Relaxed structures from a DFT study of Al on Si's site next to Au on Si's site in Si (Fd-3m)

They can include metastable forms and reference structures, such as a clean host or a free molecule. Learned potentials proposed many of the starting structures, and made any amorphous part.

A periodic cell (AlAuSi214, charge -2), relaxed in HSE06:
216
Lattice="16.3327 0 0 0 0 16.3327 0 -16.3327 0" pbc="T T T"
Si 0.681 -15.654 0.679
Si 11.578 -15.656 0.667
Si 6.135 -15.649 0.684
Si 3.405 -12.925 0.683
Si 8.851 -12.931 0.677
Si 14.294 -12.941 0.667
Si 0.679 -10.212 0.677
Si 6.123 -10.206 0.684
Si 11.569 -10.213 0.677
Si 3.398 -7.479 0.695
Si 8.844 -7.486 0.684
Si 14.286 -7.497 0.684
Si 0.678 -4.763 0.687
Si 6.117 -4.76 0.695
Si 11.562 -4.767 0.683
Si 3.401 -2.04 0.687
Si 8.85 -2.041 0.677
Si 14.292 -2.043 0.679
Si 4.767 -14.289 2.041
Si 10.214 -14.295 2.031
Si 15.652 -14.292 2.04
Si 2.045 -11.552 2.034
Si 7.487 -11.569 2.041
Si 12.933 -11.576 2.031
Si 15.652 -8.851 2.039
Si 4.762 -8.841 2.048
Si 10.207 -8.849 2.041
Si 7.479 -6.124 2.048
Si 12.927 -6.13 2.041
Si 10.19 -3.407 2.034
Si 15.65 -3.401 2.049
Si 2.039 -0.679 2.049
Si 7.489 -0.682 2.039
Si 12.93 -0.681 2.04
Si 2.037 -6.115 2.059
Si 4.753 -3.4 2.059
Si 14.296 -15.659 3.409
Si 3.404 -15.644 3.403
Si 8.843 -15.649 3.392
Si 0.681 -12.904 3.378
Si 6.122 -12.924 3.405
Si 11.571 -12.933 3.395
Si 3.398 -10.195 3.41
Si 8.843 -10.206 3.404
Si 14.286 -10.205 3.392
Si 0.669 -7.484 3.405
Si 6.114 -7.476 3.413
Si 11.562 -7.484 3.405
Si 8.833 -4.76 3.41
Si 14.281 -4.766 3.403
Si 3.38 -4.742 3.434
Si 0.674 -2.036 3.416
Si 6.122 -2.031 3.405
Si 11.542 -2.043 3.378
Si 2.038 -14.253 4.729
Si 15.652 -11.554 4.749
Si 12.891 -3.4 4.729
Si 10.191 -0.681 4.749
Si 7.487 -14.289 4.76
Si 12.929 -14.291 4.761
Si 4.761 -11.558 4.766
Si 10.209 -11.571 4.758
Si 2.037 -8.831 4.774
Si 7.479 -8.841 4.765
Si 12.927 -8.849 4.76
Si 4.75 -6.112 4.777
Si 10.196 -6.123 4.766
Si 15.649 -6.12 4.769
Si 2.018 -3.38 4.81
Si 7.469 -3.4 4.774
Si 4.758 -0.679 4.769
Si 15.651 -0.68 4.786
Si 11.547 -15.654 6.106
Si 0.701 -15.599 6.087
Si 6.125 -15.643 6.124
Si 3.405 -12.923 6.122
Si 8.845 -12.925 6.123
Si 14.291 -12.909 6.106
Si 0.678 -10.203 6.127
Si 6.117 -10.195 6.129
Si 11.562 -10.207 6.123
Si 3.38 -7.456 6.147
Si 8.833 -7.479 6.129
Si 14.281 -7.487 6.124
Si 11.561 -4.767 6.122
Si 6.093 -4.742 6.147
Si 14.237 -2.063 6.087
Si 8.841 -2.04 6.127
Si 0.62 -4.731 6.159
Si 3.368 -1.982 6.159
Si 15.646 -14.271 7.448
Si 12.909 -0.675 7.448
Si 4.798 -14.253 7.489
Si 10.204 -14.29 7.48
Si 2.04 -11.568 7.488
Si 7.493 -11.552 7.483
Si 12.928 -11.566 7.48
Si 10.19 -8.856 7.483
Si 4.753 -8.831 7.49
Si 15.65 -8.841 7.488
Si 12.891 -6.16 7.489
Si 2.018 -6.08 7.509
Si 7.469 -6.115 7.49
Si 4.717 -3.38 7.509
Si 10.206 -3.402 7.488
Si 15.514 -3.4 7.49
Si 7.479 -0.679 7.488
Si 2.037 -0.544 7.49
Au 0.866 -2.228 8.662
Si 8.848 -15.654 8.846
Si 14.316 -15.678 8.77
Si 3.44 -15.599 8.827
Si 0.684 -12.941 8.844
Si 6.15 -12.904 8.846
Si 11.581 -12.943 8.845
Si 3.401 -10.203 8.849
Si 8.85 -10.212 8.849
Si 14.292 -10.21 8.846
Si 11.542 -7.512 8.846
Si 8.841 -4.763 8.849
Si 14.237 -4.802 8.826
Si 11.579 -2.046 8.844
Si 0.674 -7.474 8.854
Si 6.122 -7.484 8.858
Si 3.368 -4.73 8.907
Si 6.112 -2.036 8.854
Al 15.764 -0.793 10.097
Si 2.08 -14.271 10.214
Si 7.487 -14.292 10.208
Si 12.965 -14.327 10.166
Si 4.778 -11.554 10.208
Si 10.217 -11.579 10.2
Si 15.658 -11.576 10.202
Si 7.489 -8.851 10.208
Si 2.039 -8.841 10.21
Si 12.93 -8.849 10.208
Si 4.758 -6.12 10.211
Si 10.191 -6.14 10.208
Si 15.651 -6.103 10.209
Si 7.479 -3.401 10.21
Si 12.909 -3.442 10.214
Si 4.741 -0.68 10.209
Si 10.214 -0.687 10.202
Si 2.038 -3.4 10.346
Si 0.757 -15.678 11.544
Si 14.316 -2.119 11.544
Si 6.118 -15.659 11.564
Si 11.602 -15.672 11.551
Si 14.309 -12.964 11.551
Si 3.421 -12.909 11.569
Si 8.86 -12.941 11.566
Si 0.681 -10.21 11.568
Si 6.135 -10.205 11.574
Si 11.578 -10.222 11.566
Si 3.404 -7.487 11.579
Si 8.843 -7.497 11.574
Si 14.296 -7.481 11.564
Si 0.701 -4.802 11.623
Si 6.125 -4.766 11.579
Si 11.547 -4.784 11.569
Si 3.44 -2.063 11.623
Si 8.848 -2.043 11.568
Si 4.767 -14.291 12.931
Si 10.232 -14.308 12.914
Si 15.694 -14.327 12.895
Si 2.047 -11.566 12.933
Si 7.496 -11.576 12.927
Si 12.946 -11.594 12.914
Si 10.214 -8.858 12.927
Si 4.767 -8.849 12.933
Si 15.652 -8.849 12.93
Si 7.487 -6.13 12.933
Si 12.929 -6.129 12.931
Si 10.204 -3.409 12.933
Si 7.487 -0.681 12.93
Si 12.965 -0.724 12.895
Si 2.038 -6.16 12.969
Si 4.798 -3.4 12.969
Si 15.646 -3.442 12.951
Si 2.08 -0.675 12.951
Si 3.421 -15.654 14.313
Si 8.86 -15.656 14.282
Si 14.309 -15.672 14.258
Si 0.683 -12.943 14.279
Si 6.132 -12.933 14.289
Si 11.579 -12.941 14.282
Si 3.405 -10.207 14.298
Si 8.851 -10.213 14.291
Si 14.294 -10.222 14.282
Si 0.681 -7.512 14.318
Si 6.122 -7.484 14.298
Si 11.571 -7.494 14.289
Si 3.405 -4.767 14.299
Si 8.844 -4.767 14.298
Si 14.291 -4.784 14.313
Si 0.684 -2.046 14.281
Si 6.15 -2.043 14.318
Si 11.581 -2.045 14.279
Si 7.496 -14.295 15.646
Si 12.946 -14.308 15.628
Si 10.215 -11.577 15.645
Si 15.66 -11.579 15.643
Si 12.933 -8.858 15.646
Si 10.217 -0.689 15.643
Si 15.658 -0.687 15.646
Si 2.047 -14.29 15.656
Si 4.769 -11.571 15.651
Si 2.045 -8.856 15.67
Si 7.487 -8.849 15.653
Si 4.761 -6.123 15.664
Si 10.209 -6.131 15.651
Si 15.652 -6.14 15.669
Si 2.04 -3.402 15.654
Si 7.493 -3.407 15.67
Si 12.927 -3.409 15.656
Si 4.778 -0.681 15.669

A periodic cell (AlAuSi214, charge -1, net moment 1 μB), relaxed in HSE06:
216
Lattice="16.3327 0 0 0 0 16.3327 0 -16.3327 0" pbc="T T T"
Si 6.123 -15.651 0.682
Si 11.559 -15.663 0.692
Si 0.676 -15.57 0.664
Si 3.433 -12.905 0.688
Si 8.85 -12.933 0.682
Si 14.303 -12.919 0.692
Si 0.684 -10.198 0.686
Si 6.134 -10.199 0.685
Si 11.573 -10.21 0.682
Si 3.397 -7.472 0.681
Si 8.839 -7.494 0.685
Si 14.29 -7.483 0.682
Si 6.111 -4.757 0.681
Si 11.545 -4.794 0.688
Si 0.665 -4.737 0.666
Si 3.376 -2.025 0.666
Si 8.837 -2.044 0.686
Si 14.21 -2.036 0.663
Si 4.771 -14.285 2.049
Si 10.2 -14.297 2.049
Si 2.046 -11.562 2.046
Si 7.491 -11.568 2.043
Si 12.937 -11.561 2.049
Si 10.207 -8.851 2.043
Si 4.762 -8.838 2.038
Si 15.654 -8.839 2.047
Si 2.029 -6.103 2.03
Si 7.477 -6.122 2.038
Si 12.924 -6.131 2.049
Si 4.743 -3.389 2.03
Si 10.202 -3.406 2.046
Si 15.616 -3.377 2.013
Si 7.478 -0.681 2.047
Si 2.017 -0.644 2.013
Si 15.666 -14.261 2.063
Si 12.9 -0.693 2.063
Si 8.84 -15.654 3.411
Si 14.29 -15.65 3.392
Si 3.394 -15.648 3.395
Si 0.682 -12.909 3.423
Si 6.133 -12.928 3.409
Si 11.574 -12.935 3.4
Si 3.404 -10.199 3.403
Si 8.852 -10.212 3.408
Si 14.294 -10.201 3.411
Si 0.679 -7.469 3.4
Si 6.122 -7.482 3.402
Si 11.567 -7.494 3.409
Si 3.393 -4.753 3.397
Si 8.838 -4.765 3.403
Si 14.288 -4.754 3.395
Si 0.663 -2.023 3.372
Si 6.109 -2.039 3.4
Si 11.549 -2.042 3.423
Si 2.025 -3.385 4.744
Si 2.042 -14.286 4.767
Si 7.491 -14.289 4.771
Si 12.934 -14.295 4.764
Si 4.766 -11.564 4.762
Si 10.215 -11.575 4.766
Si 15.653 -11.556 4.778
Si 12.929 -8.852 4.771
Si 2.041 -8.836 4.759
Si 7.486 -8.846 4.762
Si 4.757 -6.118 4.757
Si 10.203 -6.127 4.762
Si 15.646 -6.113 4.761
Si 7.475 -3.401 4.759
Si 12.925 -3.403 4.767
Si 4.753 -0.673 4.761
Si 10.196 -0.681 4.778
Si 15.647 -0.675 4.759
Si 6.125 -15.652 6.118
Si 11.571 -15.653 6.13
Si 0.677 -15.65 6.125
Si 3.408 -12.926 6.124
Si 8.86 -12.935 6.134
Si 14.293 -12.932 6.13
Si 0.685 -10.197 6.127
Si 6.129 -10.207 6.126
Si 11.575 -10.22 6.134
Si 3.402 -7.479 6.122
Si 8.847 -7.489 6.126
Si 14.292 -7.485 6.118
Si 6.119 -4.763 6.122
Si 11.566 -4.768 6.124
Si 0.675 -4.748 6.119
Si 3.388 -2.036 6.119
Si 8.836 -2.045 6.127
Si 14.289 -2.038 6.125
Si 4.776 -14.287 7.478
Si 10.22 -14.294 7.502
Si 15.653 -14.292 7.494
Si 2.046 -11.564 7.483
Si 7.494 -11.57 7.485
Si 12.934 -11.581 7.502
Si 10.21 -8.854 7.485
Si 4.765 -8.844 7.483
Si 15.653 -8.842 7.481
Si 2.038 -6.115 7.476
Si 7.483 -6.125 7.483
Si 12.926 -6.136 7.478
Si 4.754 -3.398 7.476
Si 10.203 -3.406 7.483
Si 15.649 -3.394 7.492
Si 2.034 -0.677 7.492
Si 7.482 -0.681 7.481
Si 12.932 -0.681 7.494
Si 8.846 -15.66 8.845
Si 3.418 -15.648 8.831
Si 0.689 -12.926 8.845
Si 6.136 -12.931 8.846
Si 3.408 -10.206 8.846
Si 14.299 -10.206 8.845
Si 0.683 -7.485 8.834
Si 6.126 -7.486 8.847
Si 11.571 -7.496 8.846
Si 3.397 -4.758 8.841
Si 8.846 -4.769 8.846
Si 14.287 -4.778 8.831
Si 6.124 -2.043 8.834
Si 11.566 -2.049 8.845
Si 14.294 -15.655 8.861
Si 11.59 -12.95 8.879
Si 8.856 -10.216 8.851
Si 0.667 -2.027 8.867
Si 2.065 -14.286 10.19
Si 7.495 -14.294 10.211
Si 4.776 -11.567 10.204
Si 10.218 -11.578 10.216
Si 15.661 -11.564 10.207
Si 7.491 -8.852 10.205
Si 12.933 -8.855 10.211
Si 2.045 -8.839 10.2
Si 4.76 -6.12 10.201
Si 10.207 -6.136 10.204
Si 15.651 -6.136 10.192
Si 2.039 -3.399 10.207
Si 7.479 -3.406 10.2
Si 12.926 -3.425 10.19
Si 4.776 -0.678 10.192
Si 10.203 -0.688 10.207
Si 15.641 -0.668 10.248
Si 12.952 -14.313 10.257
Si 0.676 -4.781 11.55
Si 3.421 -2.036 11.55
Si 6.128 -15.652 11.567
Si 11.579 -15.703 11.596
Si 0.712 -15.624 11.566
Si 3.415 -12.922 11.565
Si 8.863 -12.943 11.578
Si 14.343 -12.94 11.596
Si 0.691 -10.198 11.565
Si 6.135 -10.21 11.569
Si 11.583 -10.223 11.578
Si 3.406 -7.482 11.566
Si 8.85 -7.496 11.569
Si 14.291 -7.488 11.567
Si 6.122 -4.767 11.566
Si 11.562 -4.775 11.565
Si 8.837 -2.052 11.565
Si 14.263 -2.073 11.566
Si 4.767 -14.289 12.93
Si 10.226 -14.312 12.937
Si 7.496 -11.576 12.93
Si 12.952 -11.586 12.937
Si 2.101 -11.511 12.923
Si 10.215 -8.857 12.93
Si 4.783 -8.831 12.924
Si 15.656 -8.845 12.929
Si 2.041 -6.123 12.925
Si 7.471 -6.144 12.924
Si 12.929 -6.128 12.93
Si 10.15 -3.461 12.923
Si 4.763 -3.401 12.925
Si 15.65 -3.426 12.899
Si 2.065 -0.678 12.899
Si 7.485 -0.684 12.929
Si 15.812 -14.197 12.965
Si 12.836 -0.839 12.965
Au 14.173 -15.534 14.03
Si 0.674 -2.035 14.205
Si 8.847 -15.659 14.295
Si 3.4 -15.645 14.29
Si 11.593 -12.953 14.301
Si 6.13 -12.929 14.292
Si 0.779 -12.841 14.3
Si 3.439 -10.171 14.293
Si 8.854 -10.214 14.293
Si 14.299 -10.208 14.295
Si 0.68 -7.481 14.291
Si 6.125 -7.485 14.293
Si 11.568 -7.49 14.292
Si 3.394 -4.754 14.288
Si 8.81 -4.8 14.294
Si 14.284 -4.76 14.29
Si 11.48 -2.14 14.3
Si 6.12 -2.041 14.291
Si 4.758 -6.118 15.646
Si 15.647 -6.12 15.649
Si 2.015 -3.376 15.62
Si 4.759 -0.675 15.649
Al 15.587 -0.614 15.582
Si 7.487 -14.293 15.653
Si 12.935 -14.295 15.712
Si 2.079 -14.248 15.665
Si 4.783 -11.551 15.653
Si 10.218 -11.579 15.653
Si 15.667 -11.561 15.654
Si 2.045 -8.838 15.652
Si 7.489 -8.849 15.651
Si 12.933 -8.848 15.653
Si 10.191 -6.144 15.653
Si 7.478 -3.406 15.652
Si 12.888 -3.44 15.664
Si 10.2 -0.694 15.654

A periodic cell (AlAuSi214, net moment 2 μB), relaxed in HSE06:
216
Lattice="16.3327 0 0 0 0 16.3327 0 -16.3327 0" pbc="T T T"
Si 0.682 -15.651 0.681
Si 6.124 -15.652 0.685
Si 11.569 -15.65 0.681
Si 3.407 -12.931 0.689
Si 8.847 -12.929 0.685
Si 14.296 -12.926 0.682
Si 0.683 -10.208 0.682
Si 6.126 -10.212 0.689
Si 11.573 -10.198 0.684
Si 3.403 -7.488 0.682
Si 8.846 -7.487 0.681
Si 14.292 -7.483 0.678
Si 0.678 -4.764 0.678
Si 6.121 -4.768 0.683
Si 11.568 -4.759 0.673
Si 3.393 -2.046 0.684
Si 8.845 -2.041 0.681
Si 14.287 -2.04 0.673
Si 10.209 -14.29 2.044
Si 15.663 -14.287 2.038
Si 2.045 -11.569 2.045
Si 12.933 -11.564 2.04
Si 4.764 -8.85 2.045
Si 10.207 -8.847 2.042
Si 15.653 -8.845 2.04
Si 2.04 -6.125 2.04
Si 7.483 -6.135 2.038
Si 12.929 -6.121 2.034
Si 4.759 -3.405 2.04
Si 10.208 -3.404 2.038
Si 15.649 -3.401 2.034
Si 2.043 -0.68 2.042
Si 7.485 -0.681 2.044
Si 12.932 -0.68 2.038
Si 4.769 -14.292 2.051
Si 7.487 -11.574 2.051
Si 3.407 -15.656 3.406
Si 8.85 -15.655 3.405
Si 14.306 -15.652 3.387
Si 0.689 -12.931 3.406
Si 6.136 -12.94 3.419
Si 11.574 -12.927 3.399
Si 3.408 -10.213 3.408
Si 8.852 -10.211 3.406
Si 14.296 -10.208 3.403
Si 0.683 -7.488 3.402
Si 6.126 -7.494 3.406
Si 11.573 -7.489 3.393
Si 3.403 -4.769 3.403
Si 8.847 -4.778 3.387
Si 14.292 -4.764 3.396
Si 0.685 -2.046 3.393
Si 6.122 -2.046 3.399
Si 11.569 -2.041 3.399
Si 12.954 -14.287 4.739
Si 10.205 -6.14 4.749
Si 7.482 -3.426 4.739
Si 15.667 -0.677 4.749
Si 2.052 -14.292 4.769
Si 7.499 -14.304 4.785
Si 4.771 -11.575 4.77
Si 10.212 -11.573 4.768
Si 15.66 -11.569 4.763
Si 7.487 -8.857 4.769
Si 2.045 -8.85 4.763
Si 12.933 -8.845 4.759
Si 4.764 -6.132 4.763
Si 15.652 -6.124 4.759
Si 2.041 -3.405 4.759
Si 12.931 -3.403 4.756
Si 4.768 -0.684 4.768
Si 10.21 -0.683 4.763
Si 0.685 -15.652 6.124
Si 6.143 -15.678 6.142
Si 11.6 -15.643 6.09
Si 3.42 -12.94 6.135
Si 8.873 -12.947 6.142
Si 14.296 -12.927 6.122
Si 0.689 -10.212 6.126
Si 6.136 -10.225 6.135
Si 11.574 -10.204 6.122
Si 3.407 -7.494 6.126
Si 8.847 -7.49 6.124
Si 14.296 -7.488 6.121
Si 0.683 -4.768 6.121
Si 6.122 -4.769 6.122
Si 11.575 -4.786 6.101
Si 8.838 -2.072 6.09
Si 3.4 -2.046 6.122
Si 14.314 -2.047 6.101
Si 10.193 -3.434 7.443
Si 12.962 -0.666 7.443
Si 4.786 -14.304 7.499
Si 10.298 -14.283 7.478
Si 15.656 -14.289 7.483
Si 2.052 -11.574 7.487
Si 7.499 -11.591 7.499
Si 12.954 -11.544 7.482
Si 4.769 -8.857 7.487
Si 10.209 -8.849 7.485
Si 15.663 -8.843 7.482
Si 2.038 -6.135 7.482
Si 7.483 -6.129 7.483
Si 12.931 -6.129 7.481
Si 4.739 -3.426 7.482
Si 15.657 -3.403 7.481
Si 7.479 -0.77 7.479
Si 2.044 -0.681 7.485
Si 11.615 -2.087 8.722
Si 3.405 -15.655 8.849
Si 14.296 -15.65 8.845
Si 0.685 -12.929 8.847
Si 11.6 -12.895 8.838
Si 8.85 -10.21 8.849
Si 14.306 -10.192 8.846
Si 0.682 -7.486 8.846
Si 6.124 -7.49 8.847
Si 11.569 -7.487 8.845
Si 3.388 -4.778 8.847
Si 8.845 -4.768 8.845
Si 14.294 -4.766 8.837
Si 6.09 -2.072 8.838
Si 0.682 -2.041 8.845
Al 8.869 -15.673 8.867
Si 6.143 -12.948 8.873
Si 3.407 -10.212 8.851
Si 2.044 -14.29 10.209
Si 12.962 -14.248 10.193
Si 4.768 -11.573 10.211
Si 10.21 -11.568 10.21
Si 15.667 -11.554 10.205
Si 2.043 -8.847 10.207
Si 7.485 -8.849 10.209
Si 12.932 -8.844 10.207
Si 4.749 -6.14 10.205
Si 10.205 -6.127 10.204
Si 15.652 -6.124 10.206
Si 2.039 -3.404 10.207
Si 7.443 -3.434 10.193
Si 12.922 -3.395 10.193
Si 4.763 -0.683 10.21
Si 15.655 -0.677 10.204
Si 7.479 -14.284 10.298
Au 10.345 -0.818 10.345
Si 0.682 -15.65 11.569
Si 6.09 -15.643 11.599
Si 11.615 -15.528 11.615
Si 3.4 -12.927 11.573
Si 8.838 -12.895 11.599
Si 14.314 -12.906 11.575
Si 0.685 -10.198 11.573
Si 6.122 -10.204 11.573
Si 11.569 -10.204 11.568
Si 3.393 -7.489 11.573
Si 8.845 -7.487 11.569
Si 14.287 -7.478 11.568
Si 0.673 -4.759 11.568
Si 6.101 -4.786 11.575
Si 11.557 -4.752 11.557
Si 8.723 -2.088 11.615
Si 3.399 -2.041 11.568
Si 14.28 -2.029 11.557
Si 15.657 -14.286 12.93
Si 2.041 -11.564 12.932
Si 12.931 -11.562 12.931
Si 4.759 -8.845 12.933
Si 10.208 -8.844 12.931
Si 15.649 -8.839 12.929
Si 2.034 -6.121 12.929
Si 7.481 -6.129 12.931
Si 12.923 -6.112 12.922
Si 4.756 -3.404 12.931
Si 10.193 -3.395 12.923
Si 15.639 -3.395 12.922
Si 2.039 -0.68 12.932
Si 12.922 -0.665 12.922
Si 4.739 -14.287 12.953
Si 10.193 -14.248 12.962
Si 7.482 -11.544 12.953
Si 7.443 -0.666 12.961
Si 3.388 -15.652 14.306
Si 8.845 -15.65 14.296
Si 14.294 -15.642 14.293
Si 0.683 -12.926 14.296
Si 6.122 -12.927 14.296
Si 11.575 -12.906 14.314
Si 3.403 -10.208 14.296
Si 8.847 -10.193 14.306
Si 14.292 -10.201 14.291
Si 0.678 -7.483 14.292
Si 6.121 -7.488 14.296
Si 11.568 -7.478 14.286
Si 3.396 -4.764 14.292
Si 8.837 -4.766 14.294
Si 14.285 -4.758 14.285
Si 0.673 -2.04 14.286
Si 6.101 -2.048 14.314
Si 11.557 -2.029 14.28
Si 12.929 -8.839 15.649
Si 15.648 -6.12 15.648
Si 2.034 -3.401 15.649
Si 12.923 -3.395 15.64
Si 2.038 -14.287 15.662
Si 7.483 -14.288 15.656
Si 12.931 -14.286 15.657
Si 4.764 -11.569 15.659
Si 10.205 -11.554 15.667
Si 15.652 -11.564 15.652
Si 2.04 -8.845 15.653
Si 7.483 -8.843 15.662
Si 4.759 -6.124 15.652
Si 10.206 -6.124 15.652
Si 7.481 -3.403 15.657
Si 4.749 -0.678 15.667
Si 10.205 -0.677 15.655
Si 15.652 -0.678 15.651

A periodic cell (AlAuSi214, charge +1, net moment 1 μB), relaxed in HSE06:
216
Lattice="16.3327 0 0 0 0 16.3327 0 -16.3327 0" pbc="T T T"
Si 0.679 -15.651 0.677
Si 6.126 -15.654 0.683
Si 11.568 -15.652 0.681
Si 3.407 -12.932 0.686
Si 8.848 -12.931 0.681
Si 14.294 -12.926 0.677
Si 0.682 -10.208 0.681
Si 6.126 -10.213 0.688
Si 11.572 -10.207 0.674
Si 3.401 -7.489 0.684
Si 8.846 -7.489 0.684
Si 14.29 -7.485 0.679
Si 0.676 -4.766 0.682
Si 6.12 -4.771 0.689
Si 11.567 -4.76 0.675
Si 3.392 -2.048 0.691
Si 8.844 -2.043 0.684
Si 14.286 -2.041 0.674
Si 4.771 -14.291 2.047
Si 10.21 -14.289 2.042
Si 15.661 -14.286 2.032
Si 2.046 -11.567 2.042
Si 7.489 -11.573 2.048
Si 12.932 -11.563 2.035
Si 4.764 -8.849 2.044
Si 10.209 -8.847 2.041
Si 15.653 -8.844 2.039
Si 2.041 -6.125 2.042
Si 7.484 -6.136 2.042
Si 12.928 -6.12 2.036
Si 4.761 -3.405 2.046
Si 10.209 -3.404 2.039
Si 15.647 -3.401 2.037
Si 2.039 -0.679 2.043
Si 7.486 -0.681 2.044
Si 12.933 -0.679 2.037
Si 3.408 -15.654 3.402
Si 8.849 -15.651 3.402
Si 14.307 -15.65 3.383
Si 0.688 -12.929 3.401
Si 6.135 -12.938 3.414
Si 11.573 -12.923 3.395
Si 3.407 -10.211 3.406
Si 8.851 -10.208 3.403
Si 14.295 -10.205 3.399
Si 0.682 -7.486 3.402
Si 6.126 -7.493 3.408
Si 11.572 -7.48 3.401
Si 3.403 -4.768 3.405
Si 8.849 -4.774 3.391
Si 14.29 -4.763 3.399
Si 0.683 -2.046 3.395
Si 6.125 -2.043 3.402
Si 11.569 -2.038 3.397
Si 12.959 -14.279 4.732
Si 7.484 -3.423 4.744
Si 15.668 -0.67 4.748
Si 2.054 -14.288 4.761
Si 7.499 -14.3 4.78
Si 4.772 -11.571 4.767
Si 10.214 -11.566 4.761
Si 15.661 -11.563 4.758
Si 7.489 -8.853 4.768
Si 2.046 -8.847 4.762
Si 12.933 -8.841 4.758
Si 4.765 -6.13 4.765
Si 10.204 -6.12 4.767
Si 15.652 -6.121 4.76
Si 2.04 -3.403 4.76
Si 12.929 -3.396 4.76
Si 4.768 -0.683 4.766
Si 10.213 -0.677 4.759
Si 6.138 -15.668 6.139
Si 0.694 -15.649 6.117
Si 11.601 -15.634 6.08
Si 3.418 -12.934 6.129
Si 8.869 -12.936 6.131
Si 14.3 -12.922 6.117
Si 0.688 -10.206 6.123
Si 6.135 -10.22 6.133
Si 11.573 -10.2 6.118
Si 3.407 -7.491 6.126
Si 8.848 -7.486 6.126
Si 14.294 -7.483 6.121
Si 0.684 -4.767 6.121
Si 6.124 -4.766 6.124
Si 11.579 -4.757 6.13
Si 8.843 -2.06 6.093
Si 3.401 -2.044 6.121
Si 14.32 -2.048 6.1
Si 12.98 -0.636 7.435
Si 4.778 -14.3 7.494
Si 10.303 -14.266 7.459
Si 15.674 -14.276 7.471
Si 2.055 -11.566 7.482
Si 7.499 -11.586 7.495
Si 12.958 -11.538 7.474
Si 4.771 -8.852 7.486
Si 10.21 -8.847 7.484
Si 15.662 -8.838 7.481
Si 2.038 -6.133 7.483
Si 7.486 -6.125 7.485
Si 12.929 -6.124 7.488
Si 4.737 -3.427 7.48
Si 10.184 -3.387 7.489
Si 15.66 -3.399 7.483
Si 7.462 -0.776 7.473
Si 2.046 -0.679 7.482
Si 3.403 -15.652 8.847
Al 8.849 -15.636 8.832
Si 14.329 -15.641 8.835
Si 0.694 -12.922 8.844
Si 11.6 -12.886 8.829
Si 3.408 -10.207 8.848
Si 8.849 -10.207 8.846
Si 14.306 -10.189 8.844
Si 0.679 -7.483 8.846
Si 6.127 -7.488 8.849
Si 11.568 -7.486 8.846
Si 3.388 -4.779 8.848
Si 14.296 -4.762 8.836
Si 6.083 -2.071 8.845
Si 0.69 -2.042 8.843
Si 11.668 -2.041 8.756
Si 6.138 -12.944 8.863
Si 8.845 -4.765 8.857
Si 2.046 -14.287 10.207
Si 12.974 -14.247 10.162
Si 4.767 -11.571 10.211
Si 10.212 -11.565 10.204
Si 15.666 -11.556 10.197
Si 2.039 -8.848 10.206
Si 7.487 -8.849 10.208
Si 12.932 -8.842 10.207
Si 4.746 -6.144 10.205
Si 10.206 -6.129 10.208
Si 15.65 -6.121 10.211
Si 2.04 -3.407 10.209
Si 7.425 -3.444 10.194
Si 12.933 -3.392 10.217
Si 4.753 -0.683 10.211
Si 15.668 -0.677 10.204
Si 7.461 -14.278 10.303
Au 10.259 -0.825 10.343
Si 0.69 -15.649 11.569
Si 6.082 -15.649 11.599
Si 11.661 -15.567 11.57
Si 3.4 -12.925 11.571
Si 8.842 -12.898 11.587
Si 14.316 -12.909 11.575
Si 0.681 -10.201 11.573
Si 6.125 -10.207 11.571
Si 11.568 -10.203 11.565
Si 3.393 -7.496 11.575
Si 8.844 -7.488 11.571
Si 14.285 -7.479 11.568
Si 0.68 -4.764 11.57
Si 6.091 -4.795 11.586
Si 11.554 -4.756 11.563
Si 3.396 -2.044 11.571
Si 14.309 -2.037 11.563
Si 8.687 -2.118 11.654
Si 10.181 -14.296 12.915
Si 15.659 -14.29 12.926
Si 2.039 -11.565 12.93
Si 12.928 -11.566 12.922
Si 4.761 -8.851 12.933
Si 10.208 -8.844 12.931
Si 15.646 -8.843 12.928
Si 2.035 -6.129 12.932
Si 7.48 -6.135 12.934
Si 12.924 -6.114 12.926
Si 4.748 -3.408 12.936
Si 10.19 -3.407 12.935
Si 15.654 -3.405 12.932
Si 2.04 -0.681 12.934
Si 12.931 -0.693 12.919
Si 4.736 -14.285 12.955
Si 7.484 -11.549 12.951
Si 7.42 -0.665 12.977
Si 3.388 -15.653 14.307
Si 8.843 -15.661 14.296
Si 14.294 -15.642 14.288
Si 0.683 -12.927 14.294
Si 6.124 -12.929 14.294
Si 11.578 -12.936 14.283
Si 3.402 -10.21 14.295
Si 8.848 -10.196 14.301
Si 14.289 -10.205 14.29
Si 0.675 -7.488 14.293
Si 6.12 -7.494 14.299
Si 11.567 -7.479 14.287
Si 3.392 -4.77 14.298
Si 8.831 -4.776 14.304
Si 14.288 -4.761 14.288
Si 6.088 -2.058 14.326
Si 0.68 -2.042 14.291
Si 11.554 -2.037 14.286
Si 10.204 -11.573 15.647
Si 15.651 -11.566 15.648
Si 12.928 -8.842 15.647
Si 12.925 -3.399 15.642
Si 15.65 -0.684 15.648
Si 2.037 -14.288 15.66
Si 7.484 -14.289 15.654
Si 12.928 -14.293 15.651
Si 4.764 -11.57 15.657
Si 2.04 -8.847 15.652
Si 7.484 -8.847 15.663
Si 4.761 -6.128 15.655
Si 10.207 -6.129 15.656
Si 15.648 -6.124 15.651
Si 2.035 -3.404 15.656
Si 7.479 -3.407 15.663
Si 4.744 -0.677 15.673
Si 10.205 -0.681 15.657
